Relaxed point defects in HfZr2Cl6 (Cm)

Each is one defect in a periodic cell, named by the atoms that it adds and removes. Nearby atoms may have rearranged, and its site needn't be the most stable one. Unless it was free, the lattice is the bulk crystal's, which may come from another functional.

One interstitial H atom (Cl72HHf12Zr24, charge +1), loosely relaxed in r2SCAN+rVV10:
109
Lattice="1.9504 0 12.9366 7.7758 -10.1047 -6.4714 7.7758 10.1047 -6.4714" pbc="T T T"
Cl 12.659 -1.658 -8.198
Cl 15.528 -0.001 -8.195
Cl 12.656 1.655 -8.198
Zr 7.837 -6.733 -6.482
Hf 10.719 -5.046 -6.483
Zr 7.787 -3.354 -6.482
Zr 10.704 -1.682 -6.483
Hf 13.615 0 -6.484
Zr 10.698 1.682 -6.482
Hf 10.697 5.046 -6.482
Hf 7.791 10.084 -6.483
Cl 6.837 -8.469 -4.764
Cl 9.758 -6.711 -4.774
Cl 6.795 -5.031 -4.754
Cl 9.746 -3.396 -4.774
Cl 6.826 -1.655 -4.771
Cl 12.661 -1.659 -4.769
Cl 9.695 -0.002 -4.77
Cl 15.526 -0.002 -4.771
Cl 6.823 1.655 -4.767
Cl 12.658 1.654 -4.769
Cl 9.741 3.391 -4.768
Cl 6.775 5.048 -4.769
Cl 9.742 6.705 -4.77
Cl 6.824 8.441 -4.772
Cl 7.796 -6.713 -1.728
Cl 4.834 -5.055 -1.723
Cl 10.666 -5.058 -1.727
Cl 7.797 -3.399 -1.725
Cl 13.63 -3.404 -1.728
Cl 4.883 -1.662 -1.725
Cl 10.71 -1.667 -1.729
Cl 7.754 -0.004 -1.724
Cl 13.579 -0.015 -1.724
Cl 4.889 1.653 -1.724
Cl 10.715 1.653 -1.724
Cl 7.801 3.392 -1.725
Cl 13.606 3.389 -1.745
Cl 4.843 5.052 -1.724
Cl 10.666 5.053 -1.722
Cl 7.8 6.71 -1.726
Zr 8.754 -8.422 -0.013
Zr 5.838 -6.741 -0.012
Hf 8.753 -5.059 -0.013
Zr 5.839 -3.374 -0.012
Zr 11.67 -3.379 -0.015
Zr 2.926 -1.693 -0.012
Zr 8.753 -1.692 -0.013
Zr 14.586 -1.704 -0.016
Hf 5.844 -0.009 -0.013
Hf 11.658 -0.018 -0.015
Zr 14.559 1.635 -0.016
Zr 2.94 1.677 -0.012
Zr 8.755 1.679 -0.013
Zr 5.846 3.366 -0.012
Zr 11.66 3.369 -0.015
Hf 8.752 5.052 -0.014
Zr 5.844 6.738 -0.012
Zr 8.754 8.421 -0.013
Cl 7.798 -6.714 1.702
Cl 4.833 -5.056 1.701
Cl 10.667 -5.058 1.699
Cl 7.798 -3.4 1.7
Cl 13.632 -3.404 1.697
Cl 4.884 -1.662 1.701
Cl 10.713 -1.667 1.7
Cl 1.921 -0.004 1.697
Cl 7.753 -0.004 1.699
Cl 13.579 -0.015 1.694
Cl 4.89 1.652 1.7
Cl 10.717 1.653 1.694
Cl 7.803 3.392 1.699
Cl 13.608 3.389 1.713
Cl 4.843 5.052 1.703
Cl 10.667 5.052 1.695
Cl 7.802 6.708 1.701
Cl 8.785 -8.469 4.735
Cl 11.706 -6.711 4.744
Cl 8.745 -5.031 4.728
Cl 5.853 -3.388 4.743
Cl 11.695 -3.394 4.744
Cl 2.937 -1.656 4.744
Cl 8.774 -1.653 4.745
Cl 5.807 0.002 4.745
Cl 11.645 -0.001 4.742
Cl 2.937 1.656 4.742
Cl 8.772 1.656 4.742
Cl 5.854 3.391 4.743
Cl 11.688 3.392 4.742
Cl 8.726 5.048 4.745
Cl 11.691 6.705 4.741
Cl 8.773 8.44 4.745
H 7.792 -6.75 6.456
Hf 6.789 -5.009 6.455
Zr 3.888 -3.361 6.457
Zr 6.813 -1.673 6.456
Hf 3.893 0.003 6.457
Hf 9.733 0.005 6.455
Zr 6.812 1.684 6.457
Zr 3.895 3.364 6.457
Zr 9.731 3.364 6.456
Hf 6.813 5.042 6.456
Zr 9.733 6.727 6.455
Cl 5.855 -3.39 8.169
Cl 2.939 -1.657 8.171
Cl 5.807 0.001 8.17
Cl 2.939 1.655 8.171
Cl 5.855 3.39 8.171
Cl 3.872 -0.004 11.217

One interstitial H atom (Cl72HHf12Zr24, charge -1), loosely relaxed in r2SCAN+rVV10:
109
Lattice="1.9504 0 12.9366 7.7758 -10.1047 -6.4714 7.7758 10.1047 -6.4714" pbc="T T T"
Cl 12.638 -1.652 -8.192
Cl 15.518 0.01 -8.187
Cl 12.651 1.656 -8.22
Zr 7.785 -6.734 -6.475
Hf 10.691 -5.049 -6.477
Zr 13.599 -3.365 -6.479
Zr 10.652 -1.658 -6.477
Hf 13.595 0.013 -6.479
Zr 10.588 1.589 -6.473
H 11.7 3.355 -6.474
Hf 10.695 5.012 -6.475
Zr 7.782 6.719 -6.474
Cl 6.83 -8.454 -4.763
Cl 9.743 -6.715 -4.759
Cl 6.773 -5.061 -4.755
Cl 9.732 -3.398 -4.76
Cl 12.641 -1.652 -4.766
Cl 15.517 0.009 -4.77
Cl 6.773 5.037 -4.762
Cl 9.754 6.682 -4.772
Cl 6.832 8.435 -4.76
Cl 6.812 -1.68 -4.739
Cl 9.654 -0.027 -4.696
Cl 6.807 1.63 -4.748
Cl 12.655 1.654 -4.734
Cl 9.692 3.375 -4.72
Cl 7.824 -6.696 -1.759
Cl 10.684 -5.052 -1.735
Cl 4.861 -5.02 -1.75
Cl 7.822 -3.391 -1.734
Cl 13.638 -3.402 -1.725
Cl 4.894 -1.66 -1.717
Cl 10.725 -1.662 -1.729
Cl 7.759 -0.002 -1.72
Cl 13.588 -0.005 -1.72
Cl 4.884 1.651 -1.721
Cl 10.714 1.655 -1.722
Cl 7.794 3.392 -1.721
Cl 13.63 3.392 -1.72
Cl 4.83 5.048 -1.722
Cl 10.661 5.052 -1.719
Cl 7.789 6.711 -1.721
Zr 8.751 -8.393 -0.007
Zr 5.925 -6.702 -0.006
Hf 8.782 -5.052 -0.007
Zr 5.88 -3.363 -0.005
Zr 11.674 -3.373 -0.007
Zr 2.935 -1.698 -0.003
Zr 8.772 -1.686 -0.006
Zr 14.593 -1.689 -0.009
Hf 0.011 -0.007 -0.003
Hf 5.852 -0.003 -0.004
Hf 11.668 -0.005 -0.009
Zr 2.924 1.68 -0.004
Zr 8.755 1.681 -0.005
Zr 14.592 1.682 -0.009
Zr 5.836 3.365 -0.005
Zr 11.665 3.367 -0.006
Hf 8.745 5.051 -0.007
Zr 8.746 8.429 -0.008
Cl 7.825 -6.697 1.746
Cl 10.684 -5.052 1.722
Cl 4.864 -5.021 1.744
Cl 7.825 -3.391 1.722
Cl 13.64 -3.402 1.707
Cl 4.895 -1.662 1.71
Cl 10.727 -1.66 1.71
Cl 1.926 -0.014 1.71
Cl 7.758 -0.002 1.715
Cl 13.588 -0.005 1.703
Cl 4.885 1.652 1.712
Cl 10.716 1.654 1.707
Cl 7.796 3.393 1.712
Cl 13.632 3.391 1.705
Cl 4.828 5.05 1.712
Cl 10.659 5.053 1.708
Cl 7.789 6.712 1.705
Cl 8.779 -8.456 4.749
Cl 11.694 -6.717 4.742
Cl 8.724 -5.061 4.745
Cl 11.682 -3.399 4.742
Cl 2.93 -1.658 4.747
Cl 8.761 -1.68 4.73
Cl 5.8 -0.01 4.745
Cl 11.605 -0.026 4.686
Cl 8.757 1.63 4.736
Cl 2.936 1.658 4.745
Cl 5.854 3.386 4.742
Cl 11.643 3.375 4.71
Cl 8.782 8.435 4.749
Cl 5.851 -3.398 4.752
Cl 8.726 5.037 4.752
Cl 11.703 6.683 4.76
Hf 6.817 -5.054 6.463
Zr 3.889 -3.367 6.464
Zr 9.72 -3.372 6.461
Zr 6.821 -1.686 6.464
Hf 3.89 0.001 6.463
Hf 9.724 -0.04 6.463
Zr 6.808 1.67 6.463
Zr 9.705 3.327 6.463
Zr 3.894 3.372 6.463
Hf 6.811 5.04 6.462
Cl 5.851 -3.398 8.177
Cl 2.93 -1.658 8.18
Cl 5.799 -0.01 8.184
Cl 2.938 1.657 8.181
Cl 5.855 3.386 8.183
Cl 3.876 -0.014 11.222

One interstitial H atom (Cl72HHf12Zr24, atomic moments summing to 0.7 μB), relaxed in r2SCAN+rVV10:
109
Lattice="1.9504 0 12.9366 7.7758 -10.1047 -6.4714 7.7758 10.1047 -6.4714" pbc="T T T"
Cl 12.644 -1.648 -8.188
Cl 15.52 0.012 -8.185
Cl 12.656 1.654 -8.214
Zr 7.781 -6.735 -6.474
Hf 10.693 -5.05 -6.475
Zr 13.605 -3.361 -6.476
Zr 10.673 -1.673 -6.475
Hf 13.603 0.01 -6.477
Zr 10.619 1.604 -6.472
H 11.687 3.362 -6.474
Hf 10.696 5.047 -6.474
Zr 7.777 6.733 -6.474
Cl 6.825 -8.449 -4.763
Cl 9.741 -6.711 -4.761
Cl 6.773 -5.056 -4.759
Cl 9.734 -3.399 -4.762
Cl 12.646 -1.649 -4.765
Cl 15.52 0.011 -4.767
Cl 6.808 1.643 -4.755
Cl 6.775 5.046 -4.765
Cl 9.749 6.7 -4.772
Cl 6.827 8.444 -4.76
Cl 6.811 -1.672 -4.749
Cl 9.662 -0.023 -4.718
Cl 12.659 1.654 -4.736
Cl 9.701 3.384 -4.731
Cl 7.826 -6.694 -1.748
Cl 4.86 -5.021 -1.742
Cl 10.682 -5.047 -1.726
Cl 7.814 -3.384 -1.726
Cl 13.637 -3.396 -1.722
Cl 4.887 -1.655 -1.715
Cl 10.721 -1.657 -1.724
Cl 7.755 0.004 -1.717
Cl 13.586 -0.001 -1.719
Cl 4.882 1.659 -1.717
Cl 10.715 1.658 -1.721
Cl 7.796 3.398 -1.719
Cl 13.631 3.395 -1.721
Cl 4.831 5.056 -1.716
Cl 10.664 5.055 -1.72
Cl 7.792 6.716 -1.717
Zr 8.754 -8.402 -0.005
Zr 5.924 -6.711 -0.005
Hf 8.777 -5.042 -0.006
Zr 5.866 -3.36 -0.005
Zr 11.678 -3.366 -0.007
Zr 2.929 -1.681 -0.004
Zr 8.768 -1.679 -0.006
Zr 14.592 -1.684 -0.009
Hf 0.005 0 -0.003
Hf 5.845 0.004 -0.005
Hf 11.671 0.001 -0.009
Zr 2.921 1.686 -0.003
Zr 8.756 1.686 -0.006
Zr 14.589 1.683 -0.008
Zr 5.839 3.371 -0.004
Zr 11.67 3.368 -0.008
Hf 8.751 5.056 -0.006
Zr 8.75 8.429 -0.006
Cl 7.827 -6.695 1.738
Cl 4.862 -5.021 1.737
Cl 10.682 -5.047 1.714
Cl 7.817 -3.384 1.714
Cl 13.638 -3.396 1.705
Cl 4.889 -1.656 1.707
Cl 10.723 -1.656 1.707
Cl 1.92 -0.003 1.709
Cl 7.756 0.003 1.709
Cl 13.585 -0.001 1.704
Cl 4.883 1.658 1.709
Cl 10.716 1.657 1.706
Cl 7.798 3.397 1.709
Cl 13.631 3.394 1.705
Cl 4.831 5.056 1.709
Cl 10.664 5.053 1.706
Cl 7.793 6.715 1.706
Cl 8.774 -8.448 4.75
Cl 11.69 -6.71 4.747
Cl 8.725 -5.055 4.75
Cl 11.683 -3.398 4.748
Cl 2.932 -1.655 4.75
Cl 8.761 -1.671 4.74
Cl 11.613 -0.023 4.71
Cl 8.758 1.643 4.744
Cl 5.854 3.391 4.749
Cl 11.652 3.384 4.721
Cl 8.776 8.445 4.749
Cl 5.852 -3.396 4.752
Cl 5.804 -0.005 4.75
Cl 2.94 1.659 4.752
Cl 8.726 5.047 4.755
Cl 11.698 6.701 4.759
Hf 6.813 -5.054 6.463
Zr 3.891 -3.368 6.464
Zr 9.721 -3.371 6.463
Zr 6.812 -1.688 6.464
Hf 3.893 0 6.464
Hf 9.716 -0.023 6.463
Zr 6.805 1.676 6.464
Zr 9.712 3.343 6.463
Zr 3.895 3.373 6.464
Hf 6.812 5.049 6.463
Cl 5.852 -3.398 8.176
Cl 2.934 -1.656 8.179
Cl 5.804 -0.006 8.18
Cl 2.942 1.658 8.178
Cl 5.855 3.392 8.178
Cl 3.87 -0.002 11.222
